Relaxed structures from a DFT study of In on Cu's site at the 1/2⟨110⟩ edge dislocation in Cu (Fm-3m)

They can include metastable forms and reference structures, such as a clean host or a free molecule. Learned potentials proposed many of the starting structures, and made any amorphous part.

The defect in the dipole's cell (Cu743In), relaxed in PBEsol with the first 500 atoms held:
744
Lattice="39.2928 0 0 0.0652 24.6673 2.1821 0 0 8.7284" pbc="T T T"
Cu 5.089 1.185 0.643
Cu 7.713 1.241 0.63
Cu 12.999 1.242 0.629
Cu 15.63 1.194 0.639
Cu 10.354 1.254 0.627
Cu 18.799 7.198 0.646
Cu 26.096 0.787 0.714
Cu 28.706 0.751 0.716
Cu 31.32 0.75 0.717
Cu 33.928 0.782 0.716
Cu 23.487 0.863 0.704
Cu 36.534 0.855 0.705
Cu 20.872 0.974 0.684
Cu 39.145 0.963 0.687
Cu 2.47 1.083 0.664
Cu 18.251 1.096 0.66
Cu 4.413 7.314 0.707
Cu 16.393 7.328 0.745
Cu 6.801 7.376 0.841
Cu 14.007 7.36 0.882
Cu 9.194 7.347 0.952
Cu 11.606 7.337 0.968
Cu 11.69 3.262 1.247
Cu 1.09 3.043 1.344
Cu 19.637 3.057 1.338
Cu 3.714 3.163 1.313
Cu 6.355 3.248 1.277
Cu 14.358 3.248 1.267
Cu 17.007 3.177 1.303
Cu 9.016 3.266 1.251
Cu 35.009 8.998 1.342
Cu 27.433 2.8 1.384
Cu 30.016 2.782 1.385
Cu 32.599 2.797 1.386
Cu 35.184 2.846 1.381
Cu 22.25 2.94 1.364
Cu 24.846 2.852 1.379
Cu 37.776 2.931 1.367
Cu 37.483 9.075 1.36
Cu 0.648 9.191 1.385
Cu 3.089 9.328 1.43
Cu 37.361 15.303 1.44
Cu 5.526 9.432 1.498
Cu 15.269 9.433 1.52
Cu 0.508 15.44 1.487
Cu 2.964 15.559 1.514
Cu 5.437 15.64 1.531
Cu 7.921 15.679 1.546
Cu 12.893 15.679 1.548
Cu 10.399 9.442 1.607
Cu 12.832 9.444 1.587
Cu 7.966 9.455 1.571
Cu 10.407 15.689 1.554
Cu 10.356 5.27 1.825
Cu 13.034 5.269 1.841
Cu 4.961 5.233 1.935
Cu 15.742 5.24 1.909
Cu 7.671 5.276 1.856
Cu 21.044 5.02 2.031
Cu 38.989 5.01 2.039
Cu 2.3 5.124 2.001
Cu 18.425 5.138 1.986
Cu 28.745 4.833 2.072
Cu 31.298 4.831 2.073
Cu 23.625 4.925 2.056
Cu 26.189 4.862 2.068
Cu 33.853 4.858 2.071
Cu 36.414 4.918 2.061
Cu 36.209 11.102 2.103
Cu 38.665 11.208 2.132
Cu 1.818 11.341 2.164
Cu 4.266 11.46 2.203
Cu 6.72 11.522 2.248
Cu 36.041 17.319 2.158
Cu 38.456 17.451 2.243
Cu 32.718 23.4 2.246
Cu 35.344 23.451 2.234
Cu 37.963 23.549 2.213
Cu 1.288 23.669 2.191
Cu 19.561 23.681 2.189
Cu 3.9 23.779 2.171
Cu 16.947 23.789 2.17
Cu 6.506 23.856 2.16
Cu 9.114 23.892 2.158
Cu 11.727 23.894 2.159
Cu 14.338 23.862 2.16
Cu 9.175 11.532 2.286
Cu 11.625 11.528 2.291
Cu 14.078 11.518 2.26
Cu 1.626 17.575 2.27
Cu 4.123 17.67 2.273
Cu 6.636 17.729 2.274
Cu 14.188 17.732 2.275
Cu 9.154 17.755 2.276
Cu 11.671 17.755 2.277
Cu 3.779 1.138 2.835
Cu 6.399 1.22 2.817
Cu 14.316 1.224 2.814
Cu 16.941 1.15 2.831
Cu 9.031 1.251 2.81
Cu 11.678 1.251 2.809
Cu 32.547 6.896 2.782
Cu 35.064 6.934 2.784
Cu 37.572 7.008 2.784
Cu 0.765 7.115 2.794
Cu 3.209 7.248 2.841
Cu 30.013 0.746 2.898
Cu 24.791 0.82 2.893
Cu 27.4 0.765 2.898
Cu 32.625 0.761 2.899
Cu 35.231 0.814 2.894
Cu 22.18 0.915 2.877
Cu 37.838 0.906 2.879
Cu 1.16 1.023 2.858
Cu 19.562 1.036 2.854
Cu 17.591 7.269 2.869
Cu 37.408 13.226 2.871
Cu 0.561 13.357 2.907
Cu 3.01 13.484 2.937
Cu 5.608 7.36 2.953
Cu 15.2 7.36 2.996
Cu 5.47 13.57 2.965
Cu 7.936 13.607 2.993
Cu 10.403 13.612 3.007
Cu 12.869 13.604 2.997
Cu 0.148 19.567 3.039
Cu 2.738 19.674 3.008
Cu 5.306 19.753 2.991
Cu 7.864 19.8 2.985
Cu 10.417 19.815 2.985
Cu 12.971 19.803 2.987
Cu 15.529 19.76 2.993
Cu 12.81 7.347 3.118
Cu 7.995 7.365 3.088
Cu 36.807 19.45 3.092
Cu 10.399 7.336 3.155
Cu 7.683 3.263 3.444
Cu 10.353 3.264 3.428
Cu 13.026 3.259 3.437
Cu 20.946 2.996 3.534
Cu 39.077 2.984 3.539
Cu 2.4 3.104 3.512
Cu 18.324 3.12 3.504
Cu 5.032 3.214 3.477
Cu 15.685 3.222 3.467
Cu 33.767 8.975 3.517
Cu 36.248 9.031 3.533
Cu 26.14 2.821 3.565
Cu 28.725 2.787 3.567
Cu 31.308 2.786 3.568
Cu 33.891 2.817 3.567
Cu 23.549 2.892 3.555
Cu 36.479 2.884 3.558
Cu 38.715 9.129 3.553
Cu 1.87 9.259 3.587
Cu 4.307 9.389 3.643
Cu 36.143 15.245 3.589
Cu 38.58 15.371 3.648
Cu 14.05 9.445 3.74
Cu 16.489 9.4 3.664
Cu 6.747 9.452 3.719
Cu 1.733 15.503 3.684
Cu 4.199 15.605 3.705
Cu 6.678 15.664 3.721
Cu 9.164 15.687 3.733
Cu 11.65 15.686 3.735
Cu 14.135 15.665 3.723
Cu 38.032 21.527 3.731
Cu 1.356 21.648 3.703
Cu 3.956 21.751 3.683
Cu 6.545 21.821 3.673
Cu 14.296 21.827 3.674
Cu 16.885 21.76 3.683
Cu 9.128 21.856 3.671
Cu 11.711 21.858 3.672
Cu 9.183 9.448 3.778
Cu 11.615 9.441 3.786
Cu 35.399 21.422 3.766
Cu 9.018 5.274 4.016
Cu 11.693 5.269 4.009
Cu 17.093 5.196 4.133
Cu 6.315 5.265 4.074
Cu 14.385 5.262 4.051
Cu 24.909 4.889 4.246
Cu 35.132 4.884 4.25
Cu 22.338 4.968 4.228
Cu 37.699 4.961 4.234
Cu 0.993 5.065 4.204
Cu 19.741 5.077 4.194
Cu 3.622 5.183 4.154
Cu 27.468 4.844 4.253
Cu 30.021 4.828 4.255
Cu 32.575 4.841 4.255
Cu 34.978 11.068 4.271
Cu 37.438 11.149 4.3
Cu 0.595 11.273 4.329
Cu 5.203 23.822 4.347
Cu 15.642 23.831 4.346
Cu 7.809 23.879 4.34
Cu 10.42 23.897 4.341
Cu 13.033 23.882 4.341
Cu 3.041 11.406 4.365
Cu 5.492 11.499 4.407
Cu 15.305 11.501 4.418
Cu 37.243 17.382 4.391
Cu 0.389 17.517 4.444
Cu 31.399 23.391 4.43
Cu 34.033 23.419 4.424
Cu 36.653 23.495 4.406
Cu 39.272 23.609 4.384
Cu 2.595 23.727 4.363
Cu 18.253 23.739 4.361
Cu 7.948 11.531 4.452
Cu 10.4 11.53 4.475
Cu 12.851 11.526 4.461
Cu 2.872 17.626 4.455
Cu 5.379 17.704 4.455
Cu 7.895 17.745 4.457
Cu 12.93 17.747 4.459
Cu 10.413 17.758 4.459
Cu 20.872 0.974 5.048
Cu 2.47 1.083 5.029
Cu 18.251 1.096 5.024
Cu 5.089 1.185 5.007
Cu 7.713 1.241 4.994
Cu 12.999 1.242 4.993
Cu 15.63 1.194 5.003
Cu 10.354 1.254 4.991
Cu 31.288 6.888 4.963
Cu 33.806 6.911 4.966
Cu 36.32 6.966 4.966
Cu 38.819 7.058 4.969
Cu 1.993 7.179 4.992
Cu 18.799 7.198 5.011
Cu 36.183 13.174 5.033
Cu 26.096 0.787 5.079
Cu 28.706 0.751 5.08
Cu 31.32 0.75 5.081
Cu 33.928 0.782 5.08
Cu 23.487 0.863 5.068
Cu 36.534 0.855 5.07
Cu 39.145 0.963 5.051
Cu 4.413 7.314 5.071
Cu 16.393 7.328 5.109
Cu 38.631 13.289 5.072
Cu 1.784 13.423 5.105
Cu 4.239 13.533 5.133
Cu 6.801 7.376 5.206
Cu 14.007 7.36 5.246
Cu 6.703 13.594 5.162
Cu 9.17 13.612 5.185
Cu 11.636 13.61 5.187
Cu 14.101 13.593 5.167
Cu 38.132 19.508 5.243
Cu 1.447 19.623 5.204
Cu 4.023 19.717 5.18
Cu 6.586 19.781 5.169
Cu 9.141 19.811 5.166
Cu 11.694 19.812 5.167
Cu 14.249 19.785 5.171
Cu 9.194 7.347 5.316
Cu 11.606 7.337 5.332
Cu 35.464 19.403 5.313
Cu 6.355 3.248 5.641
Cu 14.358 3.248 5.632
Cu 9.016 3.266 5.615
Cu 11.69 3.262 5.612
Cu 27.433 2.8 5.749
Cu 35.184 2.846 5.746
Cu 22.25 2.94 5.728
Cu 24.846 2.852 5.743
Cu 37.776 2.931 5.731
Cu 1.09 3.043 5.708
Cu 19.637 3.057 5.702
Cu 3.714 3.163 5.677
Cu 17.007 3.177 5.668
Cu 35.009 8.998 5.707
Cu 37.483 9.075 5.724
Cu 30.016 2.782 5.75
Cu 32.599 2.797 5.75
Cu 0.648 9.191 5.75
Cu 3.089 9.328 5.794
Cu 37.361 15.303 5.804
Cu 5.526 9.432 5.862
Cu 15.269 9.433 5.884
Cu 7.966 9.455 5.936
Cu 0.508 15.44 5.851
Cu 2.964 15.559 5.878
Cu 5.437 15.64 5.896
Cu 7.921 15.679 5.91
Cu 10.407 15.689 5.918
Cu 12.893 15.679 5.912
Cu 36.717 21.469 5.93
Cu 39.343 21.589 5.898
Cu 2.658 21.703 5.874
Cu 5.251 21.791 5.859
Cu 7.837 21.843 5.854
Cu 13.003 21.847 5.855
Cu 15.589 21.798 5.86
Cu 10.42 21.861 5.854
Cu 10.399 9.442 5.971
Cu 12.832 9.444 5.951
Cu 34.075 21.391 5.966
Cu 7.671 5.276 6.22
Cu 10.356 5.27 6.189
Cu 13.034 5.268 6.205
Cu 18.425 5.138 6.35
Cu 4.961 5.233 6.299
Cu 15.742 5.24 6.273
Cu 28.745 4.833 6.436
Cu 31.298 4.831 6.437
Cu 23.625 4.925 6.421
Cu 26.189 4.862 6.432
Cu 33.853 4.858 6.435
Cu 36.414 4.918 6.425
Cu 21.044 5.02 6.395
Cu 38.989 5.01 6.403
Cu 2.3 5.124 6.365
Cu 36.209 11.102 6.468
Cu 38.665 11.208 6.496
Cu 1.818 11.341 6.528
Cu 36.041 17.319 6.522
Cu 3.9 23.779 6.536
Cu 16.947 23.789 6.534
Cu 6.506 23.856 6.524
Cu 9.114 23.892 6.523
Cu 11.727 23.894 6.523
Cu 14.338 23.862 6.525
Cu 4.266 11.46 6.567
Cu 6.72 11.522 6.612
Cu 9.175 11.532 6.65
Cu 14.078 11.518 6.624
Cu 38.456 17.451 6.607
Cu 1.626 17.575 6.634
Cu 4.123 17.67 6.637
Cu 6.636 17.729 6.638
Cu 14.188 17.732 6.639
Cu 9.154 17.755 6.641
Cu 11.671 17.755 6.642
Cu 32.718 23.4 6.61
Cu 35.344 23.451 6.598
Cu 37.963 23.549 6.577
Cu 1.288 23.669 6.555
Cu 19.561 23.681 6.553
Cu 11.625 11.528 6.655
Cu 32.547 6.896 7.146
Cu 35.064 6.934 7.148
Cu 37.572 7.008 7.148
Cu 22.18 0.915 7.241
Cu 37.838 0.906 7.243
Cu 1.16 1.023 7.222
Cu 19.562 1.036 7.218
Cu 3.779 1.138 7.199
Cu 6.399 1.22 7.181
Cu 14.316 1.224 7.178
Cu 16.941 1.15 7.195
Cu 9.031 1.251 7.173
Cu 11.678 1.251 7.173
Cu 0.765 7.115 7.157
Cu 3.209 7.248 7.204
Cu 17.591 7.269 7.233
Cu 37.408 13.226 7.235
Cu 30.013 0.746 7.262
Cu 24.791 0.82 7.256
Cu 27.4 0.765 7.262
Cu 32.625 0.761 7.263
Cu 35.231 0.814 7.258
Cu 5.608 7.36 7.316
Cu 0.561 13.357 7.271
Cu 3.01 13.484 7.302
Cu 5.47 13.57 7.33
Cu 7.864 19.8 7.349
Cu 10.417 19.815 7.349
Cu 15.2 7.36 7.36
Cu 7.936 13.607 7.357
Cu 10.403 13.612 7.371
Cu 12.869 13.604 7.362
Cu 0.148 19.567 7.403
Cu 2.738 19.674 7.372
Cu 5.306 19.753 7.355
Cu 12.971 19.803 7.351
Cu 15.529 19.76 7.357
Cu 10.399 7.336 7.519
Cu 12.809 7.347 7.482
Cu 7.995 7.365 7.452
Cu 36.807 19.45 7.456
Cu 5.032 3.214 7.841
Cu 15.685 3.222 7.83
Cu 7.683 3.263 7.808
Cu 10.353 3.264 7.792
Cu 13.026 3.259 7.801
Cu 26.14 2.821 7.929
Cu 28.725 2.787 7.931
Cu 31.308 2.786 7.932
Cu 33.891 2.817 7.931
Cu 23.549 2.892 7.919
Cu 36.479 2.884 7.921
Cu 20.946 2.996 7.898
Cu 39.077 2.984 7.902
Cu 2.4 3.104 7.875
Cu 18.324 3.12 7.868
Cu 33.767 8.975 7.881
Cu 36.248 9.031 7.896
Cu 38.715 9.129 7.917
Cu 1.87 9.259 7.951
Cu 4.307 9.389 8.007
Cu 16.489 9.4 8.028
Cu 36.143 15.245 7.954
Cu 38.58 15.371 8.013
Cu 1.733 15.503 8.049
Cu 3.956 21.751 8.048
Cu 6.545 21.821 8.037
Cu 14.296 21.827 8.038
Cu 16.885 21.76 8.048
Cu 9.128 21.856 8.036
Cu 11.711 21.858 8.036
Cu 9.183 9.448 8.142
Cu 14.05 9.445 8.104
Cu 6.747 9.452 8.083
Cu 4.199 15.605 8.07
Cu 6.678 15.664 8.086
Cu 9.164 15.687 8.098
Cu 11.65 15.686 8.099
Cu 14.135 15.665 8.088
Cu 35.399 21.422 8.13
Cu 38.032 21.527 8.095
Cu 1.356 21.648 8.067
Cu 11.615 9.441 8.15
Cu 6.315 5.265 8.438
Cu 9.018 5.274 8.38
Cu 11.693 5.269 8.373
Cu 14.385 5.262 8.414
Cu 3.622 5.183 8.518
Cu 17.093 5.196 8.497
Cu 27.468 4.844 8.616
Cu 30.021 4.828 8.618
Cu 32.575 4.841 8.619
Cu 24.909 4.889 8.609
Cu 35.132 4.884 8.613
Cu 22.338 4.968 8.592
Cu 37.699 4.961 8.597
Cu 0.993 5.065 8.568
Cu 19.741 5.077 8.558
Cu 34.978 11.068 8.635
Cu 37.438 11.149 8.663
Cu 0.595 11.273 8.693
Cu 3.041 11.406 8.729
Cu 39.272 23.609 8.749
Cu 2.595 23.727 8.727
Cu 18.253 23.739 8.725
Cu 5.203 23.822 8.711
Cu 15.642 23.831 8.711
Cu 7.809 23.879 8.705
Cu 10.42 23.897 8.706
Cu 13.033 23.882 8.706
Cu 5.492 11.499 8.771
Cu 7.948 11.531 8.816
Cu 10.4 11.53 8.839
Cu 12.851 11.526 8.825
Cu 15.305 11.501 8.782
Cu 37.243 17.382 8.756
Cu 0.389 17.517 8.809
Cu 2.872 17.626 8.82
Cu 5.379 17.704 8.82
Cu 7.895 17.745 8.822
Cu 12.93 17.747 8.823
Cu 10.413 17.758 8.824
Cu 31.399 23.391 8.795
Cu 34.033 23.419 8.789
Cu 36.653 23.495 8.771
Cu 31.288 6.888 9.327
Cu 33.806 6.911 9.329
Cu 36.32 6.966 9.33
Cu 38.819 7.058 9.332
Cu 1.993 7.179 9.356
Cu 36.183 13.174 9.398
Cu 38.631 13.289 9.437
Cu 1.784 13.423 9.47
Cu 4.239 13.533 9.498
Cu 6.703 13.594 9.527
Cu 9.17 13.612 9.549
Cu 14.101 13.593 9.532
Cu 4.023 19.717 9.545
Cu 6.586 19.781 9.534
Cu 9.141 19.811 9.531
Cu 11.694 19.812 9.532
Cu 14.249 19.785 9.536
Cu 11.636 13.61 9.552
Cu 38.132 19.508 9.608
Cu 1.447 19.623 9.568
Cu 35.464 19.403 9.677
Cu 2.658 21.703 10.239
Cu 5.251 21.791 10.224
Cu 7.837 21.843 10.218
Cu 13.003 21.847 10.22
Cu 15.589 21.798 10.224
Cu 10.42 21.861 10.219
Cu 34.075 21.391 10.331
Cu 36.717 21.469 10.295
Cu 39.343 21.589 10.263
Cu 25.07 8.983 1.349
Cu 27.555 8.954 1.331
Cu 30.038 8.954 1.321
Cu 32.524 8.962 1.328
Cu 22.597 9.069 1.368
Cu 20.146 9.205 1.396
Cu 17.707 9.345 1.447
In 25.173 15.222 1.36
Cu 34.93 15.207 1.37
Cu 22.642 15.316 1.44
Cu 20.252 15.45 1.479
Cu 15.366 15.644 1.531
Cu 17.823 15.569 1.509
Cu 28.862 17.315 1.907
Cu 31.27 17.304 1.918
Cu 33.66 17.271 2.022
Cu 26.466 17.375 1.995
Cu 26.348 11.025 2.083
Cu 28.812 11.033 2.053
Cu 31.278 11.032 2.052
Cu 33.745 11.046 2.074
Cu 23.879 11.078 2.114
Cu 21.428 11.216 2.135
Cu 24.017 17.42 2.141
Cu 18.981 11.355 2.167
Cu 16.532 11.467 2.211
Cu 21.615 17.464 2.231
Cu 27.439 23.414 2.246
Cu 24.803 23.467 2.234
Cu 22.179 23.563 2.214
Cu 19.173 17.589 2.269
Cu 16.691 17.68 2.274
Cu 30.082 23.394 2.25
Cu 24.998 6.931 2.787
Cu 27.513 6.895 2.783
Cu 30.03 6.886 2.78
Cu 22.493 7.011 2.789
Cu 20.019 7.13 2.805
Cu 27.601 13.117 2.786
Cu 30.053 13.116 2.762
Cu 32.504 13.112 2.782
Cu 34.958 13.138 2.827
Cu 25.14 13.075 2.877
Cu 22.685 13.231 2.873
Cu 20.237 13.368 2.9
Cu 17.788 13.493 2.934
Cu 15.331 13.571 2.968
Cu 18.098 19.688 3.013
Cu 23.331 19.503 3.121
Cu 20.692 19.584 3.05
Cu 26.044 19.422 3.193
Cu 28.74 19.382 3.221
Cu 31.413 19.373 3.225
Cu 34.11 19.376 3.173
Cu 23.832 9.026 3.543
Cu 26.311 8.969 3.524
Cu 28.794 8.958 3.506
Cu 31.281 8.956 3.505
Cu 28.858 15.207 3.461
Cu 31.282 15.199 3.46
Cu 33.71 15.191 3.514
Cu 21.371 9.141 3.562
Cu 18.925 9.276 3.6
Cu 26.434 15.192 3.578
Cu 23.915 15.259 3.636
Cu 21.486 15.385 3.644
Cu 19.054 15.515 3.68
Cu 16.602 15.612 3.703
Cu 22.1 21.55 3.741
Cu 19.486 21.662 3.705
Cu 27.416 21.4 3.8
Cu 30.08 21.383 3.812
Cu 32.748 21.38 3.799
Cu 24.749 21.451 3.773
Cu 27.65 17.303 4.122
Cu 30.06 17.313 4.083
Cu 32.464 17.285 4.142
Cu 27.577 11.039 4.248
Cu 30.045 11.032 4.23
Cu 32.512 11.035 4.242
Cu 25.247 17.3 4.229
Cu 25.113 11.05 4.295
Cu 22.655 11.157 4.306
Cu 20.203 11.285 4.33
Cu 34.849 17.279 4.275
Cu 17.756 11.417 4.369
Cu 22.836 17.405 4.362
Cu 20.408 17.531 4.44
Cu 26.12 23.433 4.422
Cu 28.758 23.399 4.431
Cu 23.491 23.509 4.408
Cu 20.867 23.624 4.385
Cu 17.938 17.64 4.456
Cu 15.44 17.711 4.458
Cu 28.829 13.117 4.949
Cu 31.279 13.112 4.947
Cu 26.255 6.911 4.967
Cu 28.771 6.889 4.962
Cu 23.744 6.969 4.97
Cu 21.252 7.068 4.974
Cu 26.375 13.117 5.01
Cu 33.731 13.119 4.985
Cu 23.91 13.175 5.051
Cu 21.457 13.295 5.066
Cu 19.012 13.433 5.098
Cu 16.561 13.539 5.132
Cu 19.389 19.639 5.212
Cu 16.81 19.729 5.184
Cu 24.695 19.421 5.325
Cu 22.005 19.523 5.263
Cu 27.41 19.388 5.386
Cu 30.077 19.377 5.411
Cu 32.756 19.368 5.388
Cu 30.067 15.204 5.632
Cu 25.071 8.994 5.719
Cu 27.553 8.964 5.695
Cu 30.04 8.953 5.684
Cu 32.526 8.961 5.691
Cu 22.599 9.081 5.732
Cu 25.177 15.217 5.723
Cu 27.644 15.201 5.667
Cu 32.493 15.19 5.662
Cu 34.927 15.207 5.734
Cu 20.144 9.203 5.758
Cu 17.706 9.344 5.81
Cu 22.706 15.31 5.784
Cu 20.277 15.448 5.843
Cu 15.37 15.644 5.896
Cu 17.833 15.568 5.873
Cu 23.427 21.478 5.935
Cu 20.793 21.601 5.904
Cu 18.183 21.715 5.876
Cu 26.08 21.411 5.961
Cu 28.747 21.39 5.99
Cu 31.415 21.379 5.99
Cu 26.442 17.301 6.34
Cu 28.849 17.311 6.273
Cu 31.261 17.301 6.282
Cu 28.817 11.03 6.414
Cu 31.282 11.029 6.414
Cu 33.747 11.045 6.438
Cu 33.656 17.27 6.385
Cu 26.349 11.045 6.452
Cu 23.88 11.102 6.481
Cu 21.422 11.211 6.496
Cu 18.976 11.352 6.53
Cu 24.043 17.327 6.464
Cu 16.53 11.466 6.574
Cu 21.637 17.455 6.593
Cu 19.183 17.587 6.633
Cu 16.694 17.679 6.639
Cu 27.436 23.41 6.608
Cu 30.08 23.393 6.613
Cu 24.804 23.461 6.596
Cu 22.182 23.558 6.578
Cu 27.514 6.894 7.145
Cu 30.031 6.883 7.143
Cu 27.614 13.109 7.149
Cu 30.061 13.111 7.123
Cu 32.508 13.11 7.144
Cu 24.998 6.932 7.15
Cu 22.493 7.011 7.151
Cu 20.017 7.125 7.168
Cu 25.143 13.14 7.203
Cu 34.959 13.138 7.191
Cu 22.671 13.22 7.23
Cu 20.229 13.361 7.263
Cu 17.785 13.491 7.297
Cu 15.33 13.571 7.332
Cu 20.697 19.576 7.415
Cu 18.099 19.686 7.378
Cu 26.073 19.42 7.53
Cu 34.11 19.375 7.536
Cu 23.357 19.452 7.473
Cu 28.749 19.383 7.586
Cu 31.414 19.371 7.588
Cu 26.433 15.209 7.812
Cu 28.862 15.201 7.818
Cu 31.283 15.197 7.82
Cu 28.8 8.949 7.867
Cu 23.831 9.023 7.904
Cu 26.313 8.966 7.885
Cu 31.284 8.953 7.868
Cu 21.364 9.129 7.923
Cu 33.71 15.19 7.877
Cu 23.918 15.254 7.871
Cu 18.923 9.274 7.964
Cu 21.49 15.37 7.997
Cu 19.056 15.511 8.039
Cu 16.603 15.611 8.066
Cu 24.752 21.442 8.13
Cu 22.114 21.531 8.098
Cu 19.489 21.658 8.07
Cu 27.417 21.405 8.162
Cu 30.082 21.385 8.176
Cu 32.748 21.38 8.163
Cu 30.057 17.31 8.446
Cu 27.643 17.306 8.481
Cu 32.463 17.283 8.506
Cu 25.113 11.042 8.641
Cu 27.593 11.013 8.606
Cu 30.052 11.026 8.593
Cu 32.515 11.033 8.607
Cu 34.848 17.279 8.638
Cu 25.242 17.374 8.555
Cu 22.639 11.126 8.663
Cu 20.197 11.279 8.694
Cu 17.754 11.416 8.734
Cu 22.844 17.376 8.728
Cu 20.872 23.618 8.747
Cu 20.416 17.521 8.8
Cu 17.942 17.637 8.818
Cu 15.442 17.71 8.821
Cu 26.118 23.433 8.786
Cu 28.758 23.401 8.794
Cu 23.491 23.507 8.769
Cu 26.256 6.907 9.33
Cu 28.772 6.886 9.326
Cu 23.742 6.964 9.333
Cu 21.25 7.064 9.339
Cu 26.405 13.051 9.336
Cu 28.846 13.106 9.311
Cu 31.287 13.109 9.312
Cu 33.734 13.118 9.349
Cu 23.879 13.102 9.383
Cu 21.445 13.287 9.429
Cu 19.006 13.431 9.463
Cu 16.558 13.538 9.497
Cu 16.813 19.728 9.548
Cu 22.023 19.513 9.622
Cu 19.396 19.633 9.575
Cu 27.413 19.408 9.744
Cu 24.708 19.455 9.693
Cu 30.082 19.379 9.775
Cu 32.758 19.368 9.751
Cu 27.702 15.203 10.015
Cu 30.09 15.204 9.997
Cu 32.502 15.191 10.027
Cu 18.186 21.714 10.239
Cu 26.084 21.424 10.335
Cu 23.424 21.493 10.299
Cu 20.799 21.597 10.263
Cu 28.751 21.394 10.356
Cu 31.417 21.38 10.355
